Relaxed surfaces of CaGe2 (P63mc)

Miller indices refer to the conventional cell with roughly a = 4.0 Å, c = 10.2 Å. A slab's termination, or an adsorbate's site, needn't be the most stable one. Unless it was free, the lattice is the bulk crystal's, which may come from another functional.

A (10-10) slab (6 Ca and 12 Ge atoms), relaxed in RPBE:
18
Lattice="4.0882 0 0 0 10.3378 0 0 0 25.6415" pbc="T T F"
Ge 0 2.008 8.027
Ge 2.044 3.398 8.557
Ca 2.044 10.229 8.818
Ge 0 8.265 9.749
Ca 0 5.207 9.852
Ge 2.044 2.206 10.98
Ge 2.044 7.42 11.069
Ge 0 3.258 12.187
Ca 0 10.328 12.167
Ca 2.044 5.159 13.474
Ge 2.044 8.427 13.454
Ge 0 2.251 14.573
Ge 0 7.375 14.662
Ca 2.044 0.039 15.79
Ge 2.044 3.097 15.892
Ca 0 5.06 16.824
Ge 0 8.567 17.084
Ge 2.044 7.177 17.614

A (10-10) slab with O added as an adsorbate (12 Ca, 24 Ge and 1 O atoms), relaxed in RPBE with the first 26 atoms held:
37
Lattice="8.1765 0 0 0 10.3378 0 0 0 25.6415" pbc="T T F"
Ge 0 2.008 6.777
Ge 4.088 2.008 6.777
Ge 2.044 3.398 7.307
Ge 6.132 3.398 7.307
Ca 2.044 10.229 7.568
Ca 6.132 10.229 7.568
Ge 0 8.265 8.499
Ge 4.088 8.265 8.499
Ca 0 5.207 8.602
Ca 4.088 5.207 8.602
Ge 2.044 2.206 9.73
Ge 6.132 2.206 9.73
Ge 2.044 7.42 9.819
Ge 6.132 7.42 9.819
Ge 0 3.258 10.937
Ge 4.088 3.258 10.937
Ca 0 10.328 10.917
Ca 4.088 10.328 10.917
Ca 2.044 5.159 12.224
Ca 6.132 5.159 12.224
Ge 2.044 8.427 12.204
Ge 6.132 8.427 12.204
Ge 0 2.251 13.323
Ge 4.088 2.251 13.323
Ge 0 7.375 13.412
Ge 4.088 7.375 13.412
Ca 2.044 0.078 14.514
Ca 6.132 0.024 14.615
Ge 2.044 3.1 14.569
Ge 6.132 3.148 14.658
Ca 0.204 5.183 15.787
Ca 3.884 5.183 15.787
Ge 0.055 8.554 15.796
Ge 4.033 8.554 15.796
Ge 6.132 7.295 16.229
O 2.044 5.715 16.871
Ge 2.044 7.54 17.294

A (10-10) slab (12 Ca and 24 Ge atoms), relaxed in RPBE with the first 26 atoms held:
36
Lattice="8.1765 0 0 0 10.3378 0 0 0 25.6415" pbc="T T F"
Ge 0 2.008 6.777
Ge 4.088 2.008 6.777
Ge 2.044 3.398 7.307
Ge 6.132 3.398 7.307
Ca 2.044 10.229 7.568
Ca 6.132 10.229 7.568
Ge 0 8.265 8.499
Ge 4.088 8.265 8.499
Ca 0 5.207 8.602
Ca 4.088 5.207 8.602
Ge 2.044 2.206 9.73
Ge 6.132 2.206 9.73
Ge 2.044 7.42 9.819
Ge 6.132 7.42 9.819
Ge 0 3.258 10.937
Ge 4.088 3.258 10.937
Ca 0 10.328 10.917
Ca 4.088 10.328 10.917
Ca 2.044 5.159 12.224
Ca 6.132 5.159 12.224
Ge 2.044 8.427 12.204
Ge 6.132 8.427 12.204
Ge 0 2.251 13.323
Ge 4.088 2.251 13.323
Ge 0 7.375 13.412
Ge 4.088 7.375 13.412
Ca 2.044 0.034 14.542
Ca 6.132 0.025 14.548
Ge 2.044 3.097 14.638
Ge 6.132 3.083 14.647
Ca 4.092 5.062 15.573
Ca 8.173 5.062 15.573
Ge 0.014 8.558 15.837
Ge 4.074 8.558 15.837
Ge 6.132 7.177 16.325
Ge 2.044 7.165 16.414

A (10-10) slab with CO added as an adsorbate (1 C, 12 Ca, 24 Ge and 1 O atoms), relaxed in RPBE with the first 26 atoms held:
38
Lattice="8.1765 0 0 0 10.3378 0 0 0 25.6415" pbc="T T F"
Ge 0 2.008 6.777
Ge 4.088 2.008 6.777
Ge 2.044 3.398 7.307
Ge 6.132 3.398 7.307
Ca 2.044 10.229 7.568
Ca 6.132 10.229 7.568
Ge 0 8.265 8.499
Ge 4.088 8.265 8.499
Ca 0 5.207 8.602
Ca 4.088 5.207 8.602
Ge 2.044 2.206 9.73
Ge 6.132 2.206 9.73
Ge 2.044 7.42 9.819
Ge 6.132 7.42 9.819
Ge 0 3.258 10.937
Ge 4.088 3.258 10.937
Ca 0 10.328 10.917
Ca 4.088 10.328 10.917
Ca 2.044 5.159 12.224
Ca 6.132 5.159 12.224
Ge 2.044 8.427 12.204
Ge 6.132 8.427 12.204
Ge 0 2.251 13.323
Ge 4.088 2.251 13.323
Ge 0 7.375 13.412
Ge 4.088 7.375 13.412
Ca 2.036 0.034 14.536
Ca 6.14 0.034 14.536
Ge 2.043 3.082 14.641
Ge 6.133 3.082 14.641
Ca 4.088 5.043 15.545
Ca 0 5.035 15.672
Ge 0 8.563 15.843
Ge 4.088 8.581 15.84
Ge 2.056 7.15 16.26
Ge 6.121 7.15 16.26
C 0 5.443 18.28
O 0 5.657 19.408

A (10-10) slab with CO added as an adsorbate (1 C, 12 Ca, 24 Ge and 1 O atoms), relaxed in RPBE with the first 26 atoms held:
38
Lattice="8.1765 0 0 0 10.3378 0 0 0 25.6415" pbc="T T F"
Ge 0 2.008 6.777
Ge 4.088 2.008 6.777
Ge 2.044 3.398 7.307
Ge 6.132 3.398 7.307
Ca 2.044 10.229 7.568
Ca 6.132 10.229 7.568
Ge 0 8.265 8.499
Ge 4.088 8.265 8.499
Ca 0 5.207 8.602
Ca 4.088 5.207 8.602
Ge 2.044 2.206 9.73
Ge 6.132 2.206 9.73
Ge 2.044 7.42 9.819
Ge 6.132 7.42 9.819
Ge 0 3.258 10.937
Ge 4.088 3.258 10.937
Ca 0 10.328 10.917
Ca 4.088 10.328 10.917
Ca 2.044 5.159 12.224
Ca 6.132 5.159 12.224
Ge 2.044 8.427 12.204
Ge 6.132 8.427 12.204
Ge 0 2.251 13.323
Ge 4.088 2.251 13.323
Ge 0 7.375 13.412
Ge 4.088 7.375 13.412
Ca 6.133 0.099 14.516
Ca 2.044 0.037 14.57
Ge 6.133 3.126 14.645
Ge 2.044 3.109 14.66
Ca 4.105 5.087 15.57
Ca 8.159 5.088 15.571
Ge 4.195 8.513 15.798
Ge 8.07 8.511 15.8
Ge 2.045 7.233 16.55
Ge 6.131 7.147 16.691
C 2.051 7.938 18.379
O 2.057 8.352 19.462

A (10-10) slab (8 Ca and 16 Ge atoms), relaxed in r2SCAN:
24
Lattice="4.0022 0 0 0 10.1498 0 0 0 28.8839" pbc="T T F"
Ge 0 1.973 7.961
Ge 2.001 3.272 8.594
Ca 2.001 10.032 8.717
Ge 0 8.116 9.682
Ca 0 5.106 9.763
Ge 2.001 2.129 10.944
Ge 2.001 7.307 10.973
Ge 0 3.188 12.097
Ca 0 10.115 12.052
Ca 2.001 5.13 13.255
Ge 2.001 8.275 13.332
Ge 0 2.157 14.396
Ge 0 7.232 14.488
Ca 2.001 0.055 15.629
Ge 2.001 3.2 15.552
Ca 0 5.04 16.832
Ge 0 8.263 16.787
Ge 2.001 2.232 17.911
Ge 2.001 7.204 17.94
Ca 0 0.031 19.121
Ge 0 3.041 19.202
Ca 2.001 4.958 20.167
Ge 2.001 8.347 20.29
Ge 0 7.047 20.923

A (10-10) slab with Ge4 beyond the crystal's formula (12 Ca and 28 Ge atoms), relaxed in r2SCAN:
40
Lattice="4.0022 0 0 0 20.2996 0 0 0 27.7286" pbc="T T F"
Ge 0 6.016 8.168
Ge 2.001 7.398 8.811
Ge 2.001 2.229 9.083
Ge 2.001 12.034 9.333
Ge 0 3.622 9.483
Ca 0 9.751 9.459
Ge 0 13.445 9.735
Ca 0 0.039 9.813
Ge 2.001 18.386 10.768
Ca 2.001 15.334 10.9
Ca 2.001 5.266 11.011
Ge 2.001 8.327 11.183
Ge 0 2.39 11.909
Ge 0 17.536 12.05
Ge 0 12.435 12.159
Ge 0 7.367 12.356
Ca 2.001 0.124 13.078
Ge 2.001 3.345 13.192
Ca 2.001 10.369 13.333
Ge 2.001 13.537 13.287
Ge 0 18.569 14.39
Ca 0 15.412 14.516
Ca 0 5.246 14.553
Ge 0 8.433 14.617
Ge 2.001 2.195 15.388
Ge 2.001 12.525 15.629
Ge 2.001 17.646 15.692
Ge 2.001 7.312 15.758
Ge 0 3.157 16.574
Ca 0 0.129 16.661
Ca 0 10.348 16.905
Ge 0 13.382 16.897
Ca 2.001 15.304 17.819
Ge 2.001 8.444 18.123
Ca 2.001 4.683 18.23
Ge 2.001 18.856 18.22
Ge 0 6.998 18.435
Ge 0 17.461 18.563
Ge 0 2.268 18.931
Ge 2.001 0.879 19.533

A (10-10) slab with Ca beyond the crystal's formula (16 Ca and 30 Ge atoms), relaxed in r2SCAN:
46
Lattice="8.0043 0 0 0 10.1498 0 0 0 28.8839" pbc="T T F"
Ge 0 2.025 8.34
Ge 2.127 3.175 8.582
Ge 5.877 3.175 8.582
Ca 1.963 10.065 8.805
Ca 6.041 10.065 8.805
Ca 0 5.05 9.739
Ca 4.002 5.177 9.737
Ge 0 8.103 9.695
Ge 4.002 8.193 9.675
Ge 1.976 2.119 10.925
Ge 6.028 2.119 10.925
Ge 2.01 7.301 10.96
Ge 5.994 7.301 10.96
Ge 0 3.166 12.127
Ge 4.002 3.177 12.061
Ca 0 10.101 12.086
Ca 4.002 10.109 12.093
Ca 2.012 5.124 13.229
Ca 5.992 5.124 13.229
Ge 2.006 8.262 13.34
Ge 5.998 8.262 13.34
Ge 0 2.14 14.418
Ge 4.002 2.143 14.382
Ge 0 7.214 14.466
Ge 4.002 7.218 14.502
Ge 2.006 3.187 15.544
Ge 5.998 3.187 15.544
Ca 2.012 0.049 15.655
Ca 5.992 0.049 15.655
Ca 0 5.026 16.797
Ca 4.002 5.034 16.791
Ge 0 8.241 16.757
Ge 4.002 8.252 16.823
Ge 2.01 2.227 17.924
Ge 5.994 2.227 17.924
Ge 1.976 7.194 17.959
Ge 6.028 7.194 17.959
Ca 4.002 0.102 19.147
Ca 0 10.125 19.145
Ge 0 3.028 19.189
Ge 4.002 3.118 19.209
Ca 1.963 4.99 20.078
Ca 6.041 4.99 20.078
Ge 2.127 8.25 20.302
Ge 5.877 8.25 20.302
Ge 0 7.1 20.544

A (10-10) slab with Ca2 beyond the crystal's formula (16 Ca and 28 Ge atoms), relaxed in r2SCAN:
44
Lattice="4.0022 0 0 0 20.2996 0 0 0 28.8839" pbc="T T F"
Ge 0 1.936 7.948
Ge 2.001 3.251 8.575
Ca 2.001 20.125 8.744
Ca 2.001 10.17 9.038
Ge 0 8.222 9.615
Ge 0 18.12 9.647
Ca 0 5.144 9.691
Ca 0 15.138 10.031
Ge 2.001 12.579 10.809
Ge 2.001 2.081 10.913
Ge 2.001 7.356 10.899
Ge 2.001 17.358 11.002
Ge 0 3.155 12.046
Ca 0 20.198 12.018
Ca 0 10.208 12.124
Ge 0 13.307 12.22
Ca 2.001 5.125 13.148
Ge 2.001 8.305 13.275
Ca 2.001 15.249 13.348
Ge 2.001 18.4 13.349
Ge 0 2.169 14.372
Ge 0 7.213 14.376
Ge 0 12.264 14.499
Ge 0 17.367 14.524
Ge 2.001 3.248 15.502
Ca 2.001 0.064 15.631
Ca 2.001 10.158 15.638
Ge 2.001 13.309 15.647
Ca 0 5.115 16.704
Ge 0 8.21 16.691
Ge 0 18.399 16.815
Ca 0 15.137 16.935
Ge 2.001 2.274 17.877
Ge 2.001 12.273 17.984
Ge 2.001 17.338 17.976
Ge 2.001 7.479 18.09
Ca 0 10.04 18.905
Ca 0 0.075 19.125
Ge 0 3.127 19.174
Ge 0 13.036 19.332
Ca 2.001 5.05 19.803
Ca 2.001 15.073 20.183
Ge 2.001 18.522 20.309
Ge 0 17.2 20.92

A (10-10) slab with Ca2 beyond the crystal's formula (16 Ca and 28 Ge atoms), relaxed in r2SCAN:
44
Lattice="4.0022 0 0 0 20.2996 0 0 0 30.0393" pbc="T T F"
Ca 2.001 20.132 7.948
Ge 0 18.177 8.551
Ca 0 15.139 8.878
Ge 2.001 12.699 9.669
Ge 2.001 2.073 9.818
Ge 2.001 17.399 9.89
Ge 0 3.111 10.839
Ca 0 10.334 10.803
Ge 0 13.37 11.104
Ca 0 20.247 11.079
Ge 2.001 8.231 11.749
Ca 2.001 5.098 11.939
Ca 2.001 15.279 12.188
Ge 2.001 18.441 12.258
Ge 0 7.361 13.022
Ge 0 2.185 13.284
Ge 0 12.272 13.321
Ge 0 17.419 13.406
Ca 2.001 10.045 14.271
Ge 2.001 3.218 14.411
Ge 2.001 13.29 14.478
Ca 2.001 0.1 14.594
Ge 0 8.176 15.441
Ca 0 5 15.612
Ca 0 15.261 15.625
Ge 0 18.456 15.723
Ge 2.001 7.189 16.619
Ge 2.001 12.216 16.726
Ge 2.001 17.389 16.842
Ge 2.001 2.303 16.879
Ca 0 10.095 17.816
Ge 0 13.257 17.875
Ca 0 0.053 18.138
Ge 0 3.167 18.142
Ge 2.001 8.209 18.891
Ca 2.001 15.111 19.033
Ca 2.001 5.188 19.116
Ge 2.001 18.309 19.257
Ge 0 12.232 20.209
Ge 0 7.53 20.31
Ge 0 17.264 20.285
Ca 2.001 9.976 21.141
Ge 2.001 13.02 21.547
Ca 0 14.985 22.142

A (10-10) slab (14 Ca and 28 Ge atoms), relaxed in r2SCAN:
42
Lattice="4.0022 0 0 0 20.2996 0 0 0 27.7286" pbc="T T F"
Ge 0 7.663 7.37
Ca 0 4.692 7.62
Ge 2.001 2.495 8.601
Ge 2.001 7.347 8.773
Ge 2.001 12.14 9.194
Ca 0 9.935 9.641
Ge 0 13.535 9.61
Ca 0 0.223 9.703
Ge 0 3.246 10.029
Ge 2.001 18.479 10.644
Ca 2.001 15.427 10.764
Ca 2.001 5.095 11.118
Ge 2.001 8.189 11.129
Ge 0 12.305 11.949
Ge 0 17.604 11.91
Ge 0 2.161 12.254
Ge 0 7.208 12.326
Ge 2.001 13.395 13.091
Ca 2.001 20.256 13.169
Ca 2.001 10.266 13.285
Ge 2.001 3.194 13.408
Ca 0 15.224 14.317
Ge 0 18.388 14.319
Ge 0 8.338 14.578
Ca 0 5.124 14.666
Ge 2.001 17.343 15.44
Ge 2.001 12.521 15.523
Ge 2.001 2.048 15.618
Ge 2.001 7.256 15.764
Ca 0 20.233 16.705
Ge 0 3.037 16.807
Ca 0 10.362 16.828
Ge 0 13.392 16.788
Ge 2.001 18.354 17.714
Ca 2.001 15.336 17.873
Ge 2.001 8.495 18.076
Ca 2.001 4.804 18.271
Ge 0 7.087 18.493
Ge 0 2.18 19.135
Ge 0 17.556 19.116
Ca 2.001 19.753 20.161
Ge 2.001 2.424 20.546

A (10-10) slab with Ca beyond the crystal's formula (14 Ca and 26 Ge atoms), relaxed in r2SCAN:
40
Lattice="4.0022 0 0 0 20.2996 0 0 0 27.7286" pbc="T T F"
Ca 0 5.194 7.961
Ge 2.001 2.601 8.558
Ge 2.001 7.337 8.796
Ge 2.001 11.974 9.313
Ca 0 0.216 9.646
Ca 0 9.724 9.555
Ge 0 13.413 9.63
Ge 0 3.215 10.002
Ge 2.001 18.434 10.554
Ca 2.001 15.353 10.749
Ge 2.001 8.087 11.141
Ca 2.001 5.049 11.155
Ge 0 17.565 11.828
Ge 0 12.233 11.991
Ge 0 2.15 12.236
Ge 0 7.17 12.407
Ge 2.001 13.345 13.113
Ca 2.001 20.21 13.097
Ca 2.001 10.191 13.283
Ge 2.001 3.152 13.418
Ge 0 18.342 14.243
Ca 0 15.174 14.322
Ge 0 8.292 14.635
Ca 0 5.042 14.758
Ge 2.001 17.328 15.398
Ge 2.001 12.459 15.541
Ge 2.001 2.002 15.607
Ge 2.001 7.193 15.796
Ca 0 20.164 16.634
Ge 0 13.34 16.811
Ge 0 2.905 16.873
Ca 0 10.293 16.874
Ge 2.001 18.306 17.694
Ca 2.001 15.312 17.857
Ge 2.001 8.379 18.127
Ca 2.001 4.591 18.415
Ge 0 6.92 18.449
Ge 0 17.64 19.109
Ge 0 2.176 19.218
Ca 2.001 20.241 19.814

A (10-10) slab with Ge2 beyond the crystal's formula (12 Ca and 26 Ge atoms), relaxed in r2SCAN:
38
Lattice="8.0043 0 0 0 10.1498 0 0 0 27.7286" pbc="T T F"
Ge 2.022 2.173 8.749
Ge 5.953 2.124 8.963
Ge 7.938 7.157 9.389
Ca 8.001 0.111 9.698
Ge 0.007 3.208 9.736
Ge 3.972 3.316 9.764
Ca 3.975 0.066 9.861
Ca 1.926 5.173 10.753
Ca 6.058 5.068 10.938
Ge 1.873 8.299 10.872
Ge 6.094 8.29 10.878
Ge 3.983 7.21 11.945
Ge 4.036 2.173 12.144
Ge 7.985 2.199 12.138
Ge 7.992 7.281 12.241
Ge 2.009 3.27 13.138
Ca 1.963 0.038 13.268
Ca 6.039 0.027 13.289
Ge 6.008 3.192 13.398
Ge 3.997 8.267 14.33
Ca 3.967 5.101 14.439
Ca 0.038 5.113 14.461
Ge 7.996 8.345 14.591
Ge 2.013 2.206 15.488
Ge 5.969 7.248 15.585
Ge 2.021 7.274 15.591
Ge 6.023 2.135 15.784
Ca 3.947 10.143 16.79
Ge 0.129 3.224 16.856
Ge 3.911 3.215 16.851
Ca 0.075 0.098 16.975
Ca 6.031 5.141 17.868
Ca 2.004 5.185 18.031
Ge 1.994 8.283 17.993
Ge 6.033 8.39 17.965
Ge 2.068 2.082 18.34
Ge 4.052 7.199 18.766
Ge 7.984 7.248 18.979

A (10-10) slab with Ge4 beyond the crystal's formula (6 Ca and 16 Ge atoms), relaxed in r2SCAN:
22
Lattice="4.0022 0 0 0 10.1498 0 0 0 27.7286" pbc="T T F"
Ge 0 6.033 8.131
Ge 2.001 7.454 8.738
Ge 2.001 2.155 9.28
Ca 0 9.879 9.437
Ge 0 3.628 9.468
Ca 2.001 5.318 10.97
Ge 2.001 8.368 11.101
Ge 0 2.525 11.937
Ge 0 7.419 12.296
Ca 2.001 0.366 13.097
Ge 2.001 3.518 13.238
Ge 0 8.593 14.491
Ca 0 5.44 14.632
Ge 2.001 2.344 15.433
Ge 2.001 7.6 15.792
Ge 0 3.294 16.627
Ca 0 0.243 16.758
Ca 2.001 4.804 18.291
Ge 2.001 8.703 18.261
Ge 0 7.23 18.449
Ge 0 2.379 18.99
Ge 2.001 0.958 19.598
